Relaxed point defects in HgMg3Sn4As8 (P-4)

Each is one defect in a periodic cell, named by the atoms that it adds and removes. Nearby atoms may have rearranged, and its site needn't be the most stable one. Unless it was free, the lattice is the bulk crystal's, which may come from another functional.

Hg in place of one As atom (As31Hg5Mg12Sn16, charge +3), relaxed in r2SCAN:
64
Lattice="-12.2123 0 0 0 -12.2123 0 -6.1062 -6.1062 11.9503" pbc="T T T"
Sn -3.08 -9.134 0.01
Sn -9.159 -3.062 0.047
Sn -3.096 -3.073 0.005
Hg -10.551 -10.855 1.384
As -1.551 -7.591 1.448
As -4.56 -10.656 1.525
As -7.599 -7.648 1.542
As -10.673 -4.563 1.533
As -4.605 -4.557 1.548
As -7.621 -1.482 1.483
As -1.557 -1.609 1.575
Sn -3.065 -12.211 2.989
Mg -6.111 -9.219 3.022
Sn -9.145 -6.09 2.996
Sn -3.083 -6.13 2.998
Mg -12.221 -3.133 3.031
Mg -6.113 -3.031 3.038
Mg -12.365 -9.004 3.081
Sn -8.995 -12.528 3.309
As -4.572 -13.721 4.492
As -13.715 -10.712 4.453
As -7.649 -10.695 4.544
As -10.638 -7.669 4.459
As -4.607 -7.653 4.472
As -13.763 -4.625 4.481
As -7.639 -4.572 4.486
As -10.776 -13.832 4.607
Mg -3.035 -9.148 5.94
Sn -12.225 -6.153 5.945
Sn -12.226 -12.181 6.036
Sn -6.064 -12.215 6.01
Mg -9.168 -9.163 6.035
Sn -6.101 -6.105 5.952
Mg -15.249 -3.057 5.953
Mg -9.127 -3.122 6.055
As -4.561 -4.583 7.425
As -13.765 -13.731 7.463
As -7.619 -13.734 7.466
As -10.689 -10.683 7.505
As -4.558 -10.644 7.469
As -13.74 -7.647 7.454
As -7.62 -7.607 7.454
As -10.717 -4.645 7.463
Sn -12.204 -15.255 8.899
Sn -6.067 -15.264 8.891
Mg -15.234 -12.158 8.929
Mg -9.145 -12.225 8.94
Sn -6.096 -9.116 8.941
Mg -15.254 -6.088 8.903
Mg -9.149 -6.115 8.945
Sn -12.221 -9.148 8.96
As -13.769 -16.763 10.409
As -7.668 -16.706 10.41
As -10.674 -13.762 10.401
As -16.851 -13.653 10.398
As -7.685 -10.619 10.389
As -16.718 -7.62 10.446
As -10.664 -7.641 10.43
As -13.762 -10.65 10.457
Sn -15.113 -14.984 11.729
Hg -6.421 -6.348 11.696
Hg -12.133 -18.235 11.866
Hg -12.152 -12.183 11.889
Hg -6.147 -12.075 11.914

Hg in place of one As atom (As31Hg5Mg12Sn16, charge -1), relaxed in r2SCAN:
64
Lattice="-12.2123 0 0 0 -12.2123 0 -6.1062 -6.1062 11.9503" pbc="T T T"
Sn -3.07 -3.078 0.044
Sn -9.247 -9.353 0.066
Sn -3.033 -9.122 0.076
Sn -9.088 -3.026 0.077
As -4.569 -10.68 1.513
As -7.649 -7.699 1.469
As -1.512 -7.542 1.509
As -10.65 -4.561 1.525
As -4.65 -4.527 1.519
Hg -11.396 -10.561 1.611
As -1.536 -1.602 1.607
As -7.597 -1.544 1.601
Sn -9.251 -12.079 2.88
Sn -3.065 -12.196 3.036
Mg -6.088 -9.125 3.018
Sn -9.116 -6.144 2.95
Sn -3.064 -6.02 2.961
Mg -12.1 -3.049 3.095
Mg -6.096 -3.035 3.077
Mg -12.62 -8.968 3.338
As -10.571 -13.741 4.524
As -4.556 -13.734 4.546
As -7.6 -10.687 4.454
As -10.655 -7.662 4.479
As -4.524 -7.601 4.474
As -13.712 -4.558 4.489
As -7.624 -4.619 4.485
As -13.855 -10.763 4.703
Mg -9.079 -15.258 5.988
Mg -15.202 -15.25 6.02
Sn -12.119 -12.269 5.99
Sn -6.082 -12.143 5.974
Mg -9.082 -9.182 5.971
Sn -12.159 -6.087 5.964
Sn -6.063 -6.104 5.975
Mg -15.3 -9.086 6.071
As -10.605 -4.579 7.43
As -13.645 -13.745 7.498
As -7.572 -13.706 7.462
As -10.628 -10.685 7.474
As -4.562 -10.641 7.515
As -13.666 -7.611 7.473
As -7.581 -7.627 7.478
As -4.538 -4.585 7.474
Sn -6.002 -15.185 8.937
Mg -15.179 -12.161 8.897
Mg -9.131 -6.107 8.913
Sn -12.104 -15.276 8.953
Mg -9.077 -12.187 8.964
Sn -12.139 -9.145 8.96
Sn -6.067 -9.126 9.01
Mg -15.168 -6.064 8.965
As -7.701 -16.649 10.34
As -13.679 -16.72 10.401
As -16.589 -13.75 10.366
As -10.589 -13.724 10.44
As -13.736 -10.621 10.424
As -10.599 -7.624 10.446
As -7.606 -10.652 10.493
As -16.703 -7.586 10.489
Hg -6.505 -6.327 11.654
Hg -18.142 -12.251 11.818
Hg -12.246 -12.253 11.902
Hg -12.27 -6.153 11.907

Hg in place of one As atom (As31Hg5Mg12Sn16, charge +2, atomic moments summing to 0.6 μB), relaxed in r2SCAN:
64
Lattice="-12.2123 0 0 0 -12.2123 0 -6.1062 -6.1062 11.9503" pbc="T T T"
Sn -3.087 -9.145 0.007
Sn -9.14 -3.068 0.05
Sn -3.083 -3.047 0.01
Hg -10.457 -10.792 1.413
As -4.579 -10.671 1.505
As -7.635 -7.645 1.504
As -1.55 -7.612 1.453
As -10.682 -4.56 1.528
As -4.583 -4.555 1.539
As -7.624 -1.549 1.548
As -1.534 -1.587 1.582
Sn -3.067 -12.199 2.986
Mg -6.143 -9.213 2.992
Sn -9.141 -6.088 2.987
Sn -3.078 -6.134 2.99
Mg -12.343 -9.008 3.079
Mg -12.212 -3.119 3.056
Mg -6.081 -3.049 3.052
Sn -9.139 -12.479 3.235
As -4.554 -13.72 4.503
As -13.689 -10.722 4.452
As -7.66 -10.731 4.497
As -10.626 -7.668 4.466
As -4.608 -7.667 4.456
As -13.758 -4.639 4.482
As -7.627 -4.583 4.49
As -10.744 -13.901 4.667
Mg -15.232 -9.15 5.925
Sn -12.205 -12.221 6.025
Sn -6.086 -12.206 5.982
Mg -9.132 -9.188 6.009
Sn -12.217 -6.159 5.959
Sn -6.092 -6.119 5.956
Mg -15.24 -3.067 5.959
Mg -9.113 -3.159 6.088
As -4.569 -10.633 7.43
As -4.563 -4.585 7.433
As -13.756 -13.743 7.466
As -7.626 -13.726 7.455
As -10.681 -10.683 7.487
As -13.738 -7.653 7.462
As -7.62 -7.614 7.46
As -10.718 -4.66 7.496
Sn -12.208 -15.26 8.928
Sn -6.066 -15.234 8.884
Mg -9.138 -12.211 8.94
Mg -15.216 -12.123 8.875
Sn -6.078 -9.113 8.941
Mg -15.235 -6.076 8.918
Sn -12.198 -9.145 8.962
Mg -9.144 -6.128 8.966
As -16.852 -13.57 10.313
As -13.801 -16.721 10.432
As -7.656 -16.696 10.4
As -10.664 -13.75 10.405
As -13.754 -10.652 10.441
As -7.68 -10.602 10.394
As -16.702 -7.618 10.452
As -10.686 -7.613 10.462
Sn -15.255 -14.983 11.74
Hg -6.386 -6.312 11.71
Hg -12.261 -18.278 11.919
Hg -12.169 -12.183 11.905
Hg -6.155 -12.096 11.917

Hg in place of one Sn atom (As32Hg5Mg12Sn15, charge -2), relaxed in r2SCAN:
64
Lattice="-12.2123 0 0 0 -12.2123 0 -6.1062 -6.1062 11.9503" pbc="T T T"
Hg -12.173 -12.148 0.034
Sn -3.055 -9.157 0.017
Hg -9.163 -9.142 0.032
Hg -6.154 -6.15 0.042
Sn -9.164 -3.055 0.011
Sn -3.054 -3.049 0.012
As -4.6 -10.673 1.51
As -1.505 -7.65 1.515
As -10.68 -4.576 1.516
As -4.568 -4.559 1.513
As -7.642 -1.535 1.515
As -1.533 -1.549 1.517
As -10.686 -10.647 1.552
As -7.627 -7.668 1.565
Sn -9.23 -12.219 2.966
Sn -3.069 -12.22 2.98
Mg -12.219 -9.209 3.027
Mg -6.097 -9.126 3.029
Sn -9.096 -6.105 2.972
Sn -3.04 -6.111 2.98
Mg -12.212 -3.067 3.008
Mg -6.1 -3.045 3.002
As -7.656 -10.701 4.449
As -10.692 -13.77 4.505
As -4.58 -13.74 4.503
As -13.772 -10.708 4.504
As -10.67 -7.623 4.458
As -4.554 -7.617 4.512
As -13.743 -4.585 4.495
As -7.624 -4.548 4.495
Mg -15.259 -15.269 6.009
Sn -12.218 -12.238 5.973
Sn -6.135 -12.205 5.961
Mg -15.262 -9.163 5.985
Mg -9.154 -9.162 5.954
Sn -12.184 -6.118 5.959
Sn -6.097 -6.082 5.973
Mg -9.152 -3.057 5.982
As -4.597 -10.676 7.443
As -13.709 -7.657 7.442
As -10.65 -4.604 7.447
As -13.712 -13.751 7.488
As -7.654 -13.73 7.451
As -10.681 -10.696 7.452
As -7.624 -7.631 7.451
As -4.589 -4.579 7.491
Mg -15.299 -12.227 8.929
Mg -15.217 -6.121 8.932
Sn -12.199 -15.331 8.965
Sn -6.102 -15.212 8.967
Mg -9.162 -12.219 8.955
Sn -12.201 -9.175 8.959
Sn -6.102 -9.153 8.957
Mg -9.152 -6.126 8.954
As -7.661 -16.771 10.424
As -13.81 -16.745 10.383
As -16.739 -13.769 10.395
As -10.671 -13.758 10.433
As -13.769 -10.686 10.426
As -7.665 -10.66 10.435
As -10.668 -7.652 10.444
As -16.771 -7.632 10.433
Hg -6.049 -12.246 11.833
Hg -12.29 -6.048 11.838

Hg in place of one Sn atom (As32Hg5Mg12Sn15, charge -1, atomic moments summing to 0.6 μB), relaxed in r2SCAN:
64
Lattice="-12.2123 0 0 0 -12.2123 0 -6.1062 -6.1062 11.9503" pbc="T T T"
Hg -12.16 -12.144 0.003
Sn -3.054 -9.155 0.025
Hg -6.175 -6.167 0.017
Sn -9.163 -3.056 0.019
As -4.591 -10.687 1.502
As -1.513 -7.636 1.513
As -10.679 -4.588 1.51
As -4.582 -4.56 1.512
As -7.64 -1.523 1.505
As -1.522 -1.55 1.519
As -10.685 -10.621 1.592
As -7.634 -7.703 1.604
Sn -9.2 -12.22 2.987
Sn -3.066 -12.217 2.984
Mg -6.073 -9.173 3.049
Sn -9.122 -6.105 2.997
Sn -3.045 -6.111 2.987
Mg -12.197 -3.078 3.005
Mg -6.113 -3.033 2.996
Mg -12.24 -9.164 3.051
As -10.694 -13.762 4.496
As -4.577 -13.745 4.499
As -13.772 -10.708 4.503
As -7.651 -10.703 4.475
As -10.675 -7.62 4.487
As -4.559 -7.619 4.508
As -13.745 -4.579 4.49
As -7.619 -4.553 4.487
Mg -15.26 -15.271 6.004
Sn -12.22 -12.235 5.971
Sn -6.125 -12.215 5.97
Mg -15.264 -9.165 5.986
Mg -9.154 -9.162 5.97
Sn -12.196 -6.11 5.973
Sn -6.096 -6.085 5.972
Mg -9.15 -3.056 5.971
As -10.65 -4.593 7.445
As -13.718 -13.747 7.481
As -7.655 -13.734 7.451
As -10.683 -10.702 7.452
As -4.595 -10.677 7.45
As -13.718 -7.655 7.45
As -7.625 -7.622 7.451
As -4.585 -4.581 7.485
Sn -12.195 -15.313 8.946
Sn -6.103 -15.222 8.949
Mg -15.298 -12.227 8.93
Sn -6.104 -9.146 8.949
Mg -15.217 -6.113 8.935
Mg -9.164 -12.22 8.953
Sn -12.201 -9.18 8.951
Mg -9.147 -6.117 8.952
As -7.654 -16.762 10.433
As -13.782 -16.743 10.383
As -16.76 -13.767 10.395
As -10.675 -13.758 10.442
As -13.776 -10.684 10.429
As -7.659 -10.663 10.425
As -10.667 -7.653 10.429
As -16.762 -7.634 10.435
Hg -6.06 -12.242 11.833
Hg -12.273 -6.06 11.827
Hg -15.274 -15.26 11.928
Sn -9.16 -9.158 11.934

Sn in place of one Hg atom (As32Hg3Mg12Sn17, charge +2), relaxed in r2SCAN:
64
Lattice="-12.2123 0 0 0 -12.2123 0 -6.1062 -6.1062 11.9503" pbc="T T T"
Sn -3.08 -9.133 0.071
Sn -9.134 -3.079 0.08
As -10.685 -10.682 1.52
As -4.597 -10.679 1.515
As -7.645 -7.673 1.511
As -1.516 -7.639 1.522
As -10.692 -4.584 1.522
As -4.566 -4.546 1.515
As -7.605 -1.543 1.526
As -1.517 -1.544 1.522
Sn -9.143 -12.28 3.024
Sn -3.064 -12.157 3.019
Mg -6.113 -9.164 3.017
Mg -12.25 -9.148 3.039
Sn -9.158 -6.127 2.989
Sn -3.053 -6.101 2.988
Mg -12.164 -3.083 3.042
Mg -6.086 -3.057 3.029
As -10.69 -13.749 4.518
As -4.551 -13.73 4.489
As -13.74 -10.678 4.51
As -7.658 -10.688 4.476
As -10.683 -7.642 4.484
As -4.576 -7.631 4.47
As -13.749 -4.578 4.477
As -7.641 -4.587 4.462
Sn -6.105 -6.107 5.937
Mg -15.239 -15.259 5.983
Sn -12.212 -12.212 5.991
Sn -6.103 -12.207 5.965
Mg -9.173 -9.17 5.983
Mg -3.059 -9.141 5.982
Sn -12.212 -6.11 5.964
Mg -9.144 -3.076 5.977
As -7.634 -7.616 7.432
As -4.571 -4.596 7.432
As -7.62 -13.754 7.455
As -13.73 -13.733 7.475
As -10.687 -10.693 7.476
As -4.585 -10.67 7.469
As -13.736 -7.631 7.464
As -10.686 -4.582 7.459
Sn -12.204 -15.267 8.943
Sn -6.051 -15.26 8.912
Mg -15.268 -12.214 8.934
Mg -9.153 -12.232 8.928
Sn -12.212 -9.159 8.944
Sn -6.159 -9.166 8.916
Mg -15.251 -6.084 8.916
Mg -9.174 -6.139 8.913
As -13.767 -16.78 10.413
As -7.662 -16.773 10.435
As -10.645 -13.766 10.424
As -16.779 -13.741 10.425
As -13.79 -10.651 10.42
As -7.666 -10.678 10.418
As -16.771 -7.653 10.444
As -10.671 -7.634 10.42
Sn -15.253 -15.247 11.908
Hg -12.214 -12.204 11.913
Hg -6.116 -12.202 11.911
Sn -9.183 -9.172 11.911
Hg -12.222 -6.098 11.897
Sn -6.108 -6.105 11.936

Sn in place of one Mg atom (As64Hg8Mg23Sn33, charge +2), relaxed in r2SCAN:
128
Lattice="0 12.2123 -11.9503 12.2123 0 -11.9503 -12.2123 0 -11.9503" pbc="T T T"
Mg 0.004 9.133 -32.818
Sn 3.071 12.203 -32.802
As 1.534 10.676 -31.356
Mg -3.04 9.156 -29.869
Sn 0.063 12.201 -29.84
As 1.52 7.635 -28.394
As -1.521 10.706 -28.391
As 4.591 10.683 -28.384
Sn 0.016 9.169 -26.9
Mg 3.079 12.197 -26.89
As 1.573 4.549 -25.465
As -1.578 7.668 -25.439
As 4.546 7.652 -25.426
As -4.542 10.659 -25.416
As 1.559 10.675 -25.412
As 7.667 10.665 -25.422
Hg 0.137 6.221 -24.061
Hg 6.09 12.199 -23.956
Sn 3.063 3.087 -23.903
Sn -9.169 9.149 -23.863
Sn 9.136 9.136 -23.89
Sn -3.044 9.169 -23.864
Sn 3.079 9.181 -23.889
As 1.504 1.468 -22.452
As -1.5 4.633 -22.456
As 4.602 4.549 -22.392
As -4.564 7.618 -22.392
As 7.62 7.646 -22.367
As 1.535 7.684 -22.377
As 10.684 10.628 -22.375
As -7.646 10.694 -22.391
As -1.518 10.674 -22.374
As 4.599 10.668 -22.366
Sn 3.077 6.116 -20.973
Sn 9.139 12.194 -20.972
Mg 6.128 3.046 -20.877
Mg -6.122 3.054 -20.879
Sn 0.002 3.052 -20.925
Sn -9.158 6.101 -20.902
Sn -3.068 6.108 -20.855
Mg -6.103 9.156 -20.895
Mg 0.002 9.18 -20.872
Mg 6.11 9.156 -20.857
Sn -3.052 12.21 -20.902
Sn 3.053 12.21 -20.915
As -1.546 1.525 -19.386
As 4.595 1.525 -19.404
As -4.589 4.573 -19.404
As 1.553 4.574 -19.385
As 7.646 4.579 -19.416
As -7.633 7.632 -19.423
As -1.527 7.636 -19.412
As 4.552 7.602 -19.406
As 10.674 7.625 -19.413
As -4.575 10.68 -19.422
As 1.541 10.689 -19.414
As 7.665 10.711 -19.404
Mg 3.096 2.993 -17.869
Mg -3.088 3.102 -17.87
Sn -6.115 6.12 -17.921
Sn -0.058 6.114 -17.893
Sn 6.12 6.097 -17.933
Mg -9.14 9.148 -17.911
Mg -3.063 9.162 -17.913
Mg 3.045 9.155 -17.921
Sn -6.091 12.195 -17.919
Sn -0.002 12.207 -17.942
As 10.693 4.585 -16.454
As -4.586 1.51 -16.432
As 1.533 1.529 -16.394
As 7.633 1.525 -16.441
As -7.625 4.574 -16.445
As -1.526 4.569 -16.399
As 4.591 4.59 -16.434
As -4.581 7.627 -16.433
As 1.527 7.605 -16.441
As 7.629 7.635 -16.442
As -1.514 10.677 -16.448
As 4.588 10.678 -16.446
Mg -9.142 6.117 -14.986
Mg 9.163 6.1 -14.977
Sn -0.009 9.146 -14.951
Mg -3.062 12.188 -14.986
Mg 3.055 12.207 -14.976
Mg -3.052 0.001 -14.945
Sn 6.115 3.047 -14.944
Sn -6.109 3.055 -14.943
Sn 0.003 3.051 -14.902
Mg -3.07 6.107 -14.94
Mg 3.056 6.093 -14.946
Sn -6.101 9.156 -14.945
Sn 6.108 9.158 -14.945
As -7.673 1.531 -13.465
As -1.566 1.543 -13.456
As 4.55 1.556 -13.467
As 10.641 1.555 -13.518
As -4.551 4.548 -13.463
As 1.564 4.563 -13.453
As 7.671 4.574 -13.463
As -1.56 7.642 -13.467
As 4.538 7.66 -13.471
As 1.577 10.65 -13.485
Hg -0.137 12.103 -12.107
Hg -6.089 0.007 -11.989
Hg 0.003 0.01 -11.978
Sn 9.151 3.017 -11.956
Hg -6.093 6.124 -12.007
Hg -0.009 6.102 -11.978
Hg 6.081 6.105 -11.991
Sn -3.056 3.052 -11.917
Sn 3.055 3.052 -11.918
As -4.577 1.537 -10.424
As 1.527 1.544 -10.425
As 7.618 1.551 -10.442
As -1.523 4.556 -10.424
As 4.58 4.564 -10.425
As 1.521 7.639 -10.422
Sn -3.05 6.102 -8.963
Mg 0.003 3.051 -8.926
As -1.531 1.521 -7.465
As 4.57 1.523 -7.47
As 1.534 4.581 -7.463
Sn 6.096 0.008 -5.984
Mg -3.047 3.048 -5.975
Mg 3.053 3.051 -5.976
Sn 0.005 6.11 -5.99
As 1.525 1.514 -4.501
Sn 0.003 3.052 -3.038

Mg in place of one Sn atom (As64Hg8Mg25Sn31, charge -2), relaxed in r2SCAN:
128
Lattice="0 12.2123 -11.9503 12.2123 0 -11.9503 -12.2123 0 -11.9503" pbc="T T T"
Mg 0.004 9.149 -32.842
As 1.525 10.666 -31.383
Mg -3.044 9.165 -29.873
Mg 3.053 9.17 -29.867
As 1.521 7.633 -28.382
As -1.511 10.693 -28.408
As 4.582 10.694 -28.374
Sn -0.002 9.183 -26.896
As 1.559 4.561 -25.416
As -1.564 7.66 -25.429
As 4.544 7.663 -25.424
As -4.546 10.662 -25.424
As 1.542 10.698 -25.412
As 7.665 10.662 -25.419
Sn 3.054 3.046 -23.873
Sn -3.054 3.064 -23.873
Hg -0.012 6.118 -23.934
Sn -9.163 9.156 -23.872
Sn -3.048 9.166 -23.871
Sn 3.037 9.177 -23.895
As 1.523 1.543 -22.367
As -1.518 4.56 -22.366
As 4.575 4.572 -22.379
As -4.582 7.649 -22.385
As 7.638 7.65 -22.382
As 1.526 7.656 -22.382
As -7.625 10.667 -22.385
As -1.516 10.679 -22.384
As 4.574 10.672 -22.383
As 10.687 10.664 -22.382
Sn -3.029 0.011 -20.896
Mg -6.091 3.047 -20.873
Mg 6.096 3.06 -20.872
Sn -9.146 6.117 -20.914
Sn -3.049 6.12 -20.902
Sn 3.028 6.094 -20.896
Mg -6.102 9.158 -20.878
Mg 0 9.17 -20.891
Mg 6.107 9.161 -20.891
Sn -9.16 12.195 -20.904
Sn -3.063 12.201 -20.913
Mg 0.004 3.051 -20.842
As -1.525 1.514 -19.381
As 4.574 1.523 -19.424
As -4.568 4.582 -19.422
As 1.528 4.591 -19.379
As 7.644 4.586 -19.42
As -7.634 7.636 -19.4
As 4.575 7.628 -19.425
As 10.675 7.623 -19.426
As -1.52 7.65 -19.434
As -4.572 10.681 -19.399
As 1.54 10.699 -19.425
As 7.639 10.693 -19.422
Sn -6.099 0.013 -17.931
Sn 0.073 0.024 -17.899
Sn 6.098 0 -17.931
Mg 3.016 2.982 -17.887
Mg -9.154 3.059 -17.927
Mg -3.007 3.122 -17.886
Sn -6.092 6.107 -17.93
Sn -0.071 6.083 -17.897
Sn 6.101 6.099 -17.931
Mg -3.046 9.144 -17.916
Mg 3.048 9.155 -17.924
As 4.57 4.58 -16.451
As 1.515 7.627 -16.458
As -4.565 1.526 -16.448
As 1.5 1.53 -16.41
As 7.626 1.525 -16.438
As -7.62 4.581 -16.44
As -1.494 4.573 -16.408
As 10.695 4.582 -16.447
As -4.574 7.621 -16.42
As 7.626 7.633 -16.445
As -1.516 10.686 -16.435
As 4.591 10.686 -16.447
Mg 3.024 0.033 -15.002
Mg 0.004 3.051 -14.96
Sn 6.091 3.054 -14.95
Mg -9.152 6.104 -14.961
Mg -3.019 6.064 -14.996
Mg 9.159 6.106 -14.964
Sn -6.102 9.16 -14.959
Mg -3.056 12.208 -14.961
Mg 3.059 12.206 -14.964
Mg -3.032 0 -14.931
Sn -6.086 3.055 -14.949
Mg 3.035 6.102 -14.934
Sn 0.006 9.139 -14.947
Sn 6.108 9.161 -14.941
As -1.607 1.612 -13.552
As 1.602 4.502 -13.551
As -7.664 1.55 -13.479
As 10.652 1.55 -13.47
As 4.531 1.563 -13.467
As -4.536 4.55 -13.46
As 7.663 4.561 -13.476
As -1.545 7.627 -13.463
As 4.544 7.66 -13.479
As 1.563 10.663 -13.476
Hg -0.119 0.085 -12.082
Hg 0.116 6.036 -12.084
Hg -6.098 0.01 -11.986
Hg 6.088 0.016 -12.009
Hg -6.1 6.104 -12.007
Hg 6.092 6.108 -11.986
Hg 0.005 12.211 -11.984
Sn -3.047 2.985 -11.944
Sn 3.046 3.129 -11.946
Sn -3.039 9.148 -11.944
As 1.523 1.552 -10.484
As -1.522 4.559 -10.483
As -4.605 1.548 -10.396
As 7.639 1.535 -10.431
As 4.608 4.56 -10.398
As 1.52 7.641 -10.433
Sn 3.033 0.029 -8.991
Mg 0.001 3.055 -8.974
Sn -3.033 6.08 -8.99
As -1.532 1.528 -7.482
As 4.571 1.523 -7.472
As 1.535 4.581 -7.48
Sn -0.007 0.001 -5.992
Mg -3.054 3.047 -5.977
Sn 0.01 6.111 -5.991
As 1.523 1.524 -4.494
Sn 0.003 3.054 -2.997
